Relaxed structures: amorphous SiO2/HfO2 with an oxide layer of 50% B and 50% Ge

Each slab has the added oxide between SiO2 below and HfO2 above. Learned potentials melted, quenched and relaxed it. DFT then relaxed only its middle, for up to 12 steps.

A slab (B4Ge4Hf24O110Si24), relaxed in r2SCAN:
166
Lattice="10.5 0 0 0 10.5 0 0 0 29" pbc="T T F"
O 2.996 5.014 5.056
O 5.246 6.572 5.396
O 5.366 3.873 5.457
Si 4.455 5.193 5.759
O 0.257 4.085 6.02
O 7.318 8.254 5.991
Si 1.819 4.564 6.123
O 7.016 1.911 6.195
O 10.146 8.079 6.345
Si 5.887 7.631 6.481
O 3.101 0.407 6.577
O 2.465 3.141 6.644
Si 5.922 2.995 6.717
O 4.772 8.794 6.734
O 1.563 6.036 6.787
Si 8.675 8.676 6.829
O 8.685 10.321 6.878
Si 8.118 1.306 7.229
Si 0.922 7.451 7.226
O 2.119 8.527 7.163
Si 3.167 1.871 7.325
O 9.255 2.443 7.34
Si 3.418 9.474 7.31
O 4.248 5.209 7.417
O 4.739 2.2 7.473
Si 10.026 3.853 7.474
O 6.521 4.073 7.808
O 9.201 5.213 7.874
O 6.17 6.789 7.855
Si 5.619 5.339 8.327
O 8.483 7.932 8.255
O 7.323 1.287 8.644
O 0.644 3.569 8.627
O 0.328 7.123 8.719
O 2.486 1.594 8.78
Si 9.276 6.598 8.773
O 3.622 9.763 8.913
Si 2.897 0.405 9.806
O 8.791 3.151 9.847
O 5.408 5.229 9.902
Si 10.053 4.128 10.021
Si 7.637 2.046 10.052
O 9.379 5.695 10.155
O 1.488 10.403 10.428
O 6.301 2.793 10.568
O 3.92 0.72 11.04
O 8.156 0.986 11.145
Si 5.753 4.204 11.118
O 0.073 3.918 11.545
O 0.814 8.323 11.903
Si 1.128 9.905 11.919
O 4.413 3.951 11.979
O 6.858 4.906 12.051
O 1.172 6.05 12.275
O 10.329 0.17 12.455
O 6.904 7.499 12.539
Si 3.966 0.158 12.577
Si 8.772 0.581 12.581
B 1.476 7.348 12.559
Si 10.459 5.08 12.695
O 9.087 5.931 12.835
O 5.23 9.642 12.766
O 2.457 10.096 12.833
Si 7.489 6.052 12.991
O 7.896 9.828 13.103
Si 6.59 8.902 13.3
O 2.446 7.556 13.501
O 8.746 1.846 13.601
Si 4.165 4.167 13.563
O 4.054 1.371 13.654
O 3.935 5.75 13.835
O 2.878 3.337 14.09
O 0.234 4.527 14.192
B 2.776 6.386 14.162
B 2.977 1.991 14.31
O 5.468 3.727 14.403
O 7.077 5.809 14.551
O 6.391 8.506 14.873
O 6.808 0.929 15.12
O 2.139 1.353 15.15
O 1.964 5.906 15.143
B 0.763 5.255 15.233
Ge 8.243 1.972 15.264
Si 6.477 4.535 15.371
O 4.144 9.918 15.583
O 7.723 3.567 15.695
Ge 5.468 0.422 16.063
O 8.886 8.679 16.256
O 9.456 1.595 16.425
O 0.09 5.372 16.401
Ge 7.216 8.413 16.399
O 1.18 8.764 16.353
Hf 2.349 10.313 16.363
O 5.725 4.991 16.725
O 4.822 1.753 16.995
O 6.271 9.77 17.197
Hf 10.265 8.893 17.715
O 6.707 7.448 17.805
O 0.994 0.326 17.935
O 0.817 3.373 18.248
O 3.451 10.191 18.185
O 8.795 3.607 18.288
Hf 10.181 5.113 18.254
Hf 9.996 1.785 18.35
O 3.588 3.518 18.37
O 3.988 7.042 18.441
O 9.459 7.07 18.394
O 8.988 10.409 18.427
Hf 4.923 5.108 18.512
Hf 5.024 8.85 18.686
Ge 4.776 1.908 18.755
O 5.901 3.208 19.153
O 5.801 0.524 19.331
O 1.226 8.598 19.389
O 1.256 5.492 19.514
O 6.525 5.525 19.676
Hf 7.864 7.121 19.705
Hf 2.133 10.478 19.749
Hf 2.157 3.489 19.759
Hf 7.657 3.743 19.888
Hf 2.5 7.05 19.87
Hf 7.655 10.401 19.9
O 6.449 8.659 20.034
O 1.021 1.683 20.069
O 3.584 1.714 20.137
O 8.613 1.815 20.184
O 3.659 5.249 20.329
O 8.983 5.309 20.287
O 3.657 8.837 20.341
O 8.914 8.782 20.384
O 7.729 0.043 21.949
O 7.73 3.521 21.95
O 7.742 7.032 21.945
O 2.478 0.043 21.959
O 2.479 3.522 21.958
O 2.491 7.032 21.954
O 5.018 7.031 22.142
O 10.27 7.03 22.146
O 5.007 0.034 22.154
O 10.259 0.034 22.155
O 5.008 3.527 22.154
O 10.259 3.527 22.156
Hf 3.891 1.781 22.445
Hf 9.143 1.78 22.439
Hf 3.903 5.28 22.436
Hf 9.155 5.278 22.432
Hf 3.902 8.781 22.438
Hf 9.155 8.78 22.43
Hf 1.233 0.031 23.546
Hf 6.486 0.032 23.538
Hf 1.234 3.527 23.545
Hf 6.486 3.527 23.538
Hf 1.24 7.029 23.539
Hf 6.492 7.03 23.53
O 2.529 1.782 23.927
O 7.779 1.781 23.918
O 2.537 5.279 23.909
O 7.787 5.279 23.901
O 2.537 8.783 23.91
O 7.788 8.783 23.899
O 0.085 1.78 23.968
O 5.338 1.781 23.967
O 0.096 5.283 23.963
O 5.347 5.285 23.959
O 0.095 8.777 23.962
O 5.348 8.778 23.96

A slab (B4Ge4Hf24O110Si24), relaxed in r2SCAN:
166
Lattice="10.5 0 0 0 10.5 0 0 0 29" pbc="T T F"
O 10.183 8.895 5.208
O 0.717 1.18 5.432
O 9.416 6.224 5.48
O 10.373 3.712 5.557
O 7.665 4.291 5.829
O 4.187 0.811 5.926
Si 0.645 10.102 5.904
O 5.076 3.48 5.971
Si 9.2 7.764 5.974
O 7.568 8.087 6.028
O 2.51 2.918 6.108
Si 9.216 4.729 6.133
O 2.205 9.547 6.059
Si 0.905 2.618 6.234
O 4.89 8.663 6.381
Si 3.995 2.358 6.5
O 5.842 6.102 6.539
Si 6.223 4.49 6.577
Si 3.746 9.859 6.6
Si 6.169 7.696 6.837
O 10.27 10.38 7.237
O 9.73 7.758 7.509
O 9.373 4.705 7.763
O 0.59 2.769 7.854
O 4.166 2.169 8.121
O 6.368 3.982 8.105
O 3.679 10.112 8.22
Si 9.988 9.17 8.251
O 6.127 0.39 8.402
O 6.428 7.874 8.461
Si 10.389 3.931 8.776
Si 4.596 0.791 8.883
O 0.977 9.071 8.871
O 8.571 9.499 8.928
O 8.366 1.524 9.142
Si 7.492 0.173 9.266
O 0.915 5.044 9.366
Si 6.134 4.253 9.664
O 6.575 5.757 9.971
Si 6.433 7.344 9.986
O 9.681 3.453 10.127
O 4.633 3.935 10.152
Si 1.508 8.331 10.224
O 4.161 0.818 10.438
Si 8.447 2.508 10.419
O 2.627 6.939 10.522
O 7.058 3.293 10.565
O 0.374 7.275 10.583
O 4.987 7.805 10.561
O 6.892 0.084 10.782
Si 1.256 5.731 10.807
O 2.27 9.487 11.03
O 7.524 7.88 11.056
O 2.373 4.527 11.349
Si 3.973 7.05 11.543
Si 3.092 0.298 11.556
Si 3.917 4.204 11.583
O 8.624 1.675 11.795
O 1.991 1.429 11.864
O 4.545 5.64 12.07
Si 7.511 0.581 12.21
O 0.383 5.551 12.191
O 0.24 2.789 12.586
O 4.261 3.006 12.647
Si 7.487 8.362 12.612
O 3.53 7.874 12.829
O 8.255 9.784 12.815
B 1.427 2.15 12.887
O 3.925 10.41 12.903
O 5.961 8.663 13.054
O 6.437 1.204 13.236
O 7.992 3.766 13.459
B 0.539 5.824 13.482
Si 4.455 8.998 13.549
O 8.183 7.268 13.555
Ge 9.662 3.422 13.789
Ge 5.313 2.356 13.889
O 1.952 2.23 14.136
O 1.283 6.699 14.195
O 10.271 4.995 14.347
B 7.187 4.351 14.423
O 5.958 3.797 14.63
O 4.341 8.887 15.129
O 7.522 5.397 15.205
Si 8.015 6.954 15.152
O 9.806 2.517 15.266
O 4.744 1.535 15.392
O 6.932 7.924 15.81
Hf 1.119 2.337 15.931
Hf 0.597 6.141 16.013
O 9.39 7.082 15.957
O 0.919 0.377 16.303
O 1.61 4.361 16.374
O 9.181 9.914 16.582
Hf 5.176 8.041 16.723
B 10.386 10.413 17.006
Ge 5.248 1.59 17.063
O 4.699 6.201 17.074
O 6.039 3.061 17.639
O 9.964 4.925 17.7
O 6.614 0.649 17.85
O 1.206 6.786 17.817
O 0.603 2.582 17.95
O 3.928 9.027 17.907
O 3.8 1.328 18.091
O 7.226 5.497 18.196
Hf 8.242 9.752 18.314
Hf 5.199 4.843 18.372
O 6.578 8.451 18.446
O 10.376 10.478 18.434
O 3.364 4.059 18.484
Hf 1.41 4.546 18.486
Ge 8.652 4.623 18.721
O 8.557 2.982 19.317
O 9.003 8.169 19.34
Hf 3.423 9.858 19.494
Hf 0.075 1.668 19.582
Hf 6.741 1.886 19.62
Hf 0.51 7.463 19.616
Hf 7.185 7.02 19.667
Hf 3.389 2.478 19.813
O 8.459 0.558 19.989
O 1.98 0.764 20.028
O 5.298 3.215 20.047
O 5.439 5.998 20.022
O 1.906 8.686 19.981
O 1.514 3.21 20.089
O 8.807 5.706 20.138
O 1.446 5.779 20.129
O 5.131 0.474 20.177
O 3.491 1.808 21.769
O 6.99 1.806 21.769
O 10.496 1.81 21.77
O 0.001 7.06 21.768
O 3.489 7.058 21.767
O 6.994 7.054 21.765
O 3.487 4.53 21.965
O 6.99 4.528 21.962
O 10.491 4.531 21.962
O 3.492 9.781 21.968
O 6.991 9.778 21.962
O 10.493 9.781 21.967
Hf 5.238 5.643 22.247
Hf 8.739 5.643 22.25
Hf 1.742 0.396 22.255
Hf 5.24 0.394 22.254
Hf 8.74 0.393 22.254
Hf 1.74 5.647 22.251
Hf 3.487 3.058 23.354
Hf 6.987 3.056 23.354
Hf 10.49 3.06 23.354
Hf 3.491 8.306 23.354
Hf 6.991 8.304 23.352
Hf 10.494 8.309 23.356
O 1.74 1.766 23.727
O 5.239 1.761 23.727
O 8.736 1.761 23.725
O 1.741 7.014 23.728
O 5.242 7.009 23.721
O 8.741 7.011 23.721
O 1.736 4.208 23.78
O 5.239 4.202 23.775
O 8.739 4.204 23.776
O 1.743 9.456 23.784
O 5.243 9.451 23.779
O 8.739 9.453 23.78

A slab (B4Ge4Hf24O110Si24), relaxed in r2SCAN:
166
Lattice="10.5 0 0 0 10.5 0 0 0 29" pbc="T T F"
O 1.71 0.561 5.257
O 2.025 3.406 5.384
O 2.77 6.049 5.647
O 9.518 6.581 5.637
O 8.828 3.955 5.695
O 10.242 9.147 5.731
O 4.935 7.755 5.76
O 2.35 8.626 5.765
Si 1.447 2 5.978
O 10.325 1.927 6.101
Si 1.227 9.735 6.1
O 7.623 1.511 6.205
Si 3.375 7.465 6.215
O 7.717 8.217 6.311
Si 2.111 4.739 6.361
Si 9.323 7.994 6.419
Si 8.882 2.516 6.472
Si 9.522 5.212 6.479
Si 6.15 8.318 6.731
O 5.924 9.937 6.824
O 0.576 4.932 6.859
Si 6.875 0.625 7.372
O 2.175 1.933 7.435
O 3.033 4.495 7.656
O 1.116 10.161 7.69
O 8.635 5.38 7.847
O 3.365 7.484 7.84
O 9.944 7.774 7.925
O 8.842 2.826 8.07
O 5.944 7.46 8.111
O 8.086 10.448 8.217
O 5.98 1.523 8.364
Si 1.67 0.915 8.587
Si 8.258 4.146 8.822
Si 4.543 7.228 8.93
O 6.67 3.954 9.045
Si 3.373 4.448 9.218
O 2.881 0.36 9.526
Si 5.769 2.673 9.474
O 4.249 3.129 9.466
Si 10.217 8.087 9.463
O 0.796 1.832 9.615
O 4.247 5.777 9.602
O 9.766 9.589 9.888
Si 8.34 10.325 9.887
O 1.258 7.979 9.99
O 4.392 8.422 9.963
O 2.054 4.191 10.138
O 9.137 4.366 10.13
O 9.358 7.067 10.383
O 8.433 1.267 10.627
Si 1.427 2.82 10.772
O 7.336 9.478 10.921
O 6.093 2.199 10.993
Si 2.847 0.435 11.158
Si 1.507 8.43 11.546
Si 4.296 8.582 11.549
O 2.572 1.97 11.578
Si 9.45 4.11 11.682
O 1.586 10.04 11.669
Si 7.501 1.987 11.772
O 0.272 3.2 11.816
O 4.169 10.204 11.783
Si 9.511 6.994 12.002
O 2.937 7.864 12.095
O 5.601 7.865 12.121
O 8.138 3.39 12.248
Si 7.015 8.637 12.317
O 0.294 7.88 12.429
O 9.713 5.477 12.477
O 8.171 7.581 12.638
O 7.434 1.216 13.156
O 6.714 9.321 13.752
Ge 6.794 0.358 14.506
O 5.3 1.059 15.049
O 0.269 7.457 15.078
O 4.973 5.926 15.412
O 1.996 10.047 15.439
O 1.849 3.17 15.687
O 2.651 5.455 15.714
O 7.926 6.192 15.724
Hf 1.947 8.134 15.814
O 7.794 0.213 15.927
B 1.552 4.472 15.879
B 3.981 5.091 15.889
O 10.171 1.458 16.074
O 0.365 4.992 16.239
Hf 1.599 1.256 16.36
Ge 6.372 6.394 16.374
Hf 9.742 6.612 16.533
O 4.309 3.987 16.637
Hf 5.202 1.939 16.809
O 7.213 2.686 16.753
O 6.074 8.137 16.811
Ge 8.648 1.523 16.868
O 3.674 8.04 16.916
O 0.943 7.853 17.478
B 4.82 8.155 17.532
O 3.298 1.76 17.612
O 8.834 8.355 17.601
O 6.155 5.601 17.969
O 1.269 0.241 18.117
O 5.823 0.408 18.059
O 9.164 2.746 18.249
O 8.811 0.241 18.34
O 8.895 5.603 18.374
Hf 7.182 9.229 18.496
Hf 7.502 3.89 18.597
Hf 10.429 9.134 18.614
O 5.534 3.008 18.663
Hf 3.588 3.873 18.707
O 1.636 4.134 18.739
O 5.117 8.187 18.889
B 0.667 3.905 19.657
Hf 2.175 1.017 19.831
O 7.516 7.59 19.799
Hf 5.519 1.299 19.924
Hf 9.222 1.496 19.947
Hf 5.732 6.479 19.887
O 10.231 7.706 19.941
O 4.124 5.258 20.018
Ge 9.041 6.424 19.98
O 7.414 2.406 20.079
O 3.575 2.479 20.127
O 0.514 2.557 20.069
O 10.456 4.885 20.313
O 7.264 5.106 20.323
O 7.071 10.289 20.272
O 0.211 10.438 20.32
O 3.799 10.45 20.279
O 1.997 1.016 21.965
O 5.497 1.024 21.97
O 8.991 1.02 21.959
O 2.006 6.265 21.96
O 5.512 6.272 21.964
O 8.996 6.266 21.955
O 8.999 8.993 22.149
O 2.002 3.738 22.161
O 5.501 3.744 22.167
O 9.001 3.738 22.157
O 2.004 8.989 22.152
O 5.502 8.993 22.16
Hf 0.251 4.851 22.442
Hf 3.752 4.856 22.449
Hf 7.254 4.859 22.446
Hf 0.25 10.105 22.438
Hf 7.25 10.112 22.444
Hf 3.752 10.108 22.451
Hf 8.998 2.268 23.549
Hf 2.003 7.519 23.543
Hf 5.507 7.521 23.549
Hf 9.002 7.52 23.539
Hf 1.998 2.267 23.553
Hf 5.499 2.274 23.557
O 0.242 0.971 23.914
O 3.745 0.974 23.927
O 7.25 0.978 23.922
O 0.252 6.223 23.908
O 3.757 6.224 23.919
O 7.262 6.228 23.921
O 0.249 3.414 23.976
O 3.746 3.417 23.981
O 7.251 3.422 23.978
O 0.253 8.665 23.963
O 3.752 8.665 23.973
O 7.255 8.671 23.971

A slab (B4Ge4Hf24O110Si24), relaxed in r2SCAN:
166
Lattice="10.5 0 0 0 10.5 0 0 0 29" pbc="T T F"
O 8.546 9.016 5.179
O 9.991 1.163 5.376
O 8.214 6.169 5.408
O 1.482 3.083 5.804
O 9.409 3.753 5.821
Si 7.879 7.685 5.942
Si 9.007 10.452 5.93
O 6.736 4.058 6.004
O 7.59 0.715 6.147
O 2.165 5.665 6.088
O 6.249 7.796 6.097
Si 10.462 2.546 6.165
Si 8.198 4.75 6.251
O 4.088 3.887 6.425
O 3.49 7.952 6.391
Si 2.477 4.132 6.572
O 5.176 10.099 6.613
Si 4.969 8.501 6.835
Si 2.273 7.023 6.986
O 0.841 7.789 7.035
Si 5.566 3.624 7.053
Si 6.334 0.602 7.165
O 9.816 9.944 7.255
O 5.664 2.043 7.365
O 8.616 7.689 7.38
O 10.492 2.224 7.747
Si 10.016 8.405 7.756
O 8.33 4.993 7.868
O 2.137 4.033 8.157
O 4.992 8.235 8.424
O 6.987 0.029 8.53
O 5.89 4.426 8.452
O 2.608 6.528 8.511
Si 7.31 4.896 9.132
Si 0.06 1.626 9.244
Si 2.386 5.141 9.3
O 10.118 8.182 9.334
O 1.049 0.363 9.557
O 9.028 1.341 9.648
Si 4.217 8.404 9.838
O 2.659 8.915 9.753
Si 7.721 0.437 9.909
O 7.138 6.258 10.014
O 3.637 4.547 10.099
O 0.681 2.708 10.231
O 8.033 3.883 10.198
O 1.162 5.232 10.379
O 4.339 6.943 10.505
O 8.287 9.623 10.635
Si 1.677 9.852 10.672
O 6.599 1.163 10.786
Si 9.537 8.619 10.78
O 4.845 9.414 11.008
Si 0.919 3.88 11.277
O 5.102 3.153 11.546
O 0.391 9.205 11.46
Si 3.805 4.091 11.632
Si 7.477 6.607 11.586
O 8.867 7.439 11.649
Si 8.438 3.93 11.787
O 2.626 10.336 11.944
Si 6.23 2.109 12.031
O 2.31 3.577 12.097
O 10.034 3.968 12.117
Si 4.594 6.82 12.099
O 6.167 7.21 12.332
O 7.8 5.264 12.411
Si 3.94 9.463 12.396
O 7.673 2.711 12.509
O 4.216 5.34 12.588
O 3.57 7.909 12.727
O 5.481 1.449 13.262
O 4.674 9.8 13.835
O 7.088 10.31 13.969
B 5.786 0.394 14.107
O 0.81 3.16 14.669
O 10.091 5.903 15.012
O 9.806 1.313 15.079
B 0.63 1.86 15.103
O 8.652 3.463 15.291
O 9.668 8.59 15.306
O 5.415 0.644 15.526
B 8.716 2.123 15.452
Ge 10.216 4.246 15.483
Hf 8.153 9.867 15.525
O 3.698 7.438 15.601
O 1.604 1.196 15.72
O 6.65 8.518 16.031
Hf 4.728 9.253 15.965
O 7.763 1.409 16.091
Ge 9.871 7.152 16.213
B 3.239 6.587 16.547
O 2.49 5.426 16.558
O 0.044 4.145 17.206
Hf 6.064 1.725 17.327
O 4.066 1.608 17.549
O 8.66 6.939 17.499
O 0.647 7.006 17.473
O 3.289 9.751 17.472
O 5.407 3.693 17.626
O 8.507 9.805 17.646
Hf 2.043 1.206 17.658
O 5.848 10.075 17.743
O 3.452 7.088 17.846
O 0.789 10.061 17.885
O 7.761 3.245 18.049
O 2.337 3.191 18.113
Ge 1.637 4.787 18.076
O 6.242 6.349 18.101
Hf 7.048 8.328 18.141
Hf 1.841 8.452 18.314
Ge 6.739 4.654 18.55
O 0.207 1.701 18.726
Hf 4.135 3.097 19.216
Hf 9.431 3.135 19.232
Hf 9.688 10.295 19.208
Hf 9.706 6.726 19.341
Hf 4.494 10.293 19.308
O 5.625 1.551 19.417
O 0.38 5.015 19.409
Hf 4.591 6.575 19.43
O 3.005 5.074 19.539
O 5.538 8.408 19.52
O 8.233 5.074 19.683
O 0.301 8.389 19.667
O 2.955 1.226 19.751
O 8.483 1.385 19.807
O 8.268 8.326 19.769
O 5.516 4.719 19.869
O 3.049 8.515 19.859
O 4.161 3.166 21.414
O 9.412 3.167 21.421
O 4.163 6.664 21.412
O 9.414 6.663 21.419
O 4.162 10.162 21.412
O 9.415 10.164 21.421
O 1.633 3.169 21.609
O 6.886 3.17 21.612
O 1.636 6.668 21.611
O 6.888 6.67 21.613
O 1.635 10.169 21.612
O 6.887 10.171 21.611
Hf 2.749 1.42 21.896
Hf 8.001 1.42 21.904
Hf 2.75 4.919 21.897
Hf 8.002 4.92 21.905
Hf 2.751 8.418 21.897
Hf 8.002 8.42 21.904
Hf 0.167 3.168 23.003
Hf 5.414 3.168 22.998
Hf 0.166 6.668 23.003
Hf 5.414 6.669 22.999
Hf 0.167 10.168 23.004
Hf 5.414 10.168 22.997
O 1.312 1.42 23.425
O 4.119 1.417 23.367
O 6.56 1.419 23.425
O 9.371 1.42 23.377
O 1.314 4.918 23.423
O 4.121 4.92 23.368
O 6.561 4.918 23.426
O 9.372 4.92 23.379
O 1.313 8.42 23.424
O 4.121 8.416 23.37
O 6.561 8.421 23.425
O 9.373 8.416 23.378

A slab (B4Ge4Hf24O110Si24), relaxed in r2SCAN:
166
Lattice="10.5 0 0 0 10.5 0 0 0 29" pbc="T T F"
O 1.194 2.421 5.25
O 9.444 0.815 5.61
O 1.853 4.984 5.633
O 3.773 2.955 5.675
O 1.628 7.661 5.728
O 5.391 8.342 5.884
O 7.312 9.922 5.909
O 5.031 0.62 6.024
Si 2.246 3.444 5.968
O 3.962 6.274 5.954
O 1.341 10.381 6.029
Si 0.433 1.247 6.072
O 9.752 8.802 6.199
Si 2.404 6.354 6.323
O 6.418 5.698 6.455
Si 0.856 8.887 6.466
Si 5.823 9.786 6.498
Si 8.786 10.09 6.462
Si 4.861 2.137 6.582
O 6.269 3.005 6.594
Si 5.295 6.881 6.598
Si 6.443 4.4 7.447
O 0.125 1.775 7.575
O 2.088 3.343 7.567
O 2.34 6.485 7.952
O 4.353 1.982 8.134
O 1.108 8.76 8.064
O 5.719 9.681 8.126
O 8.699 10.322 8.077
O 5.27 7.155 8.2
O 5.158 4.375 8.443
O 7.704 4.504 8.478
Si 0.986 2.712 8.555
Si 1.553 7.498 8.965
O 7.583 8.193 9.147
Si 5.941 8.342 9.055
O 0.121 3.906 9.203
O 0.224 6.614 9.226
Si 4.45 3.148 9.265
Si 8.549 9.476 9.458
O 1.339 1.695 9.775
O 3.075 3.74 9.89
Si 7.69 4.841 10.094
Si 0.064 5.261 10.069
O 9.944 9.138 10.233
O 1.996 8.18 10.35
O 5.338 8.142 10.55
O 7.68 10.365 10.506
O 5.197 2.555 10.592
O 6.477 5.781 10.639
O 9.08 5.422 10.666
O 7.587 3.387 10.767
O 3.829 5.997 10.899
Si 2.834 4.761 11.135
O 1.286 5.224 11.139
Si 0.784 8.943 11.156
Si 0.813 1.382 11.273
Si 5.254 6.665 11.261
O 9.713 1.482 11.481
O 1.309 10.386 11.641
Si 6.376 2.848 11.666
Ge 8.304 0.575 11.955
O 1.43 2.482 12.269
O 0.44 8.038 12.422
O 7.022 1.606 12.51
O 3.201 4.003 12.524
B 2.623 2.819 12.851
O 6.025 3.824 12.887
O 5.23 6.79 12.874
O 8.505 9.948 13.255
O 3.171 1.949 13.734
O 7.457 6.066 13.807
Si 0.541 7.74 14.002
O 10.414 6.236 14.162
Si 5.915 6.413 14.283
O 2.029 7.808 14.615
Hf 6.736 3.326 14.679
B 2.389 1.586 14.817
Ge 8.888 5.723 14.759
O 10.207 8.861 14.83
Si 9.142 10.09 14.761
O 9.841 1.057 14.862
O 5.787 1.643 14.863
O 8.821 3.93 14.862
O 5.447 5.003 15.097
O 2.291 0.317 15.239
O 1.789 2.683 15.448
O 5.706 7.565 15.357
O 4.696 9.675 15.826
Hf 10.262 2.609 15.997
O 8.098 9.918 15.976
Hf 2.481 9.016 16.092
Ge 5.077 0.842 16.186
O 8.501 6.474 16.235
B 5.144 8.35 16.402
B 5.29 4.667 16.586
O 6.342 3.617 16.711
O 3.942 4.335 17.03
O 8.555 2.295 17.061
O 3.939 7.935 17.098
O 3.797 1.511 17.209
O 0.621 4.218 17.289
O 1.099 8.694 17.409
O 0.864 1.614 17.473
O 5.687 5.687 17.509
O 6.154 8.433 17.54
O 6.191 0.884 17.562
Hf 2.455 3.062 17.617
Hf 7.462 6.666 17.873
Hf 7.632 9.929 17.923
Ge 7.777 3.258 18.312
O 8.419 4.964 18.433
O 8.635 8.11 18.533
O 9.3 10.42 18.801
Hf 10.403 4.709 19.124
Hf 0.081 8.54 19.061
Hf 4.901 1.208 19.197
Hf 0.041 1.349 19.244
Hf 4.745 4.954 19.227
Hf 4.73 8.222 19.195
O 3.902 10.024 19.205
O 3.81 3.052 19.281
O 9.179 2.917 19.461
O 6.423 3.109 19.457
O 3.669 6.535 19.482
O 0.602 6.58 19.488
O 1.26 3.192 19.586
O 6.319 6.63 19.67
O 6.473 10.143 19.677
O 1.14 10.163 19.742
O 5.233 1.363 21.3
O 10.483 1.364 21.298
O 5.231 4.865 21.298
O 10.481 4.866 21.297
O 5.231 8.363 21.297
O 10.482 8.366 21.296
O 2.511 1.357 21.494
O 7.76 1.358 21.495
O 2.51 4.855 21.494
O 7.761 4.856 21.496
O 2.51 8.357 21.494
O 7.76 8.357 21.493
Hf 1.397 3.107 21.782
Hf 6.647 3.108 21.783
Hf 1.398 6.607 21.78
Hf 6.647 6.607 21.782
Hf 1.397 10.107 21.783
Hf 6.647 10.106 21.782
Hf 3.983 1.356 22.884
Hf 9.234 1.357 22.884
Hf 3.982 4.856 22.883
Hf 9.234 4.857 22.882
Hf 3.983 8.355 22.882
Hf 9.233 8.357 22.883
O 0.029 3.112 23.252
O 2.837 3.105 23.308
O 5.278 3.111 23.255
O 8.088 3.107 23.311
O 0.029 6.612 23.253
O 2.838 6.605 23.306
O 5.278 6.611 23.255
O 8.089 6.607 23.308
O 0.029 10.112 23.256
O 2.838 10.106 23.308
O 5.279 10.108 23.254
O 8.088 10.107 23.307
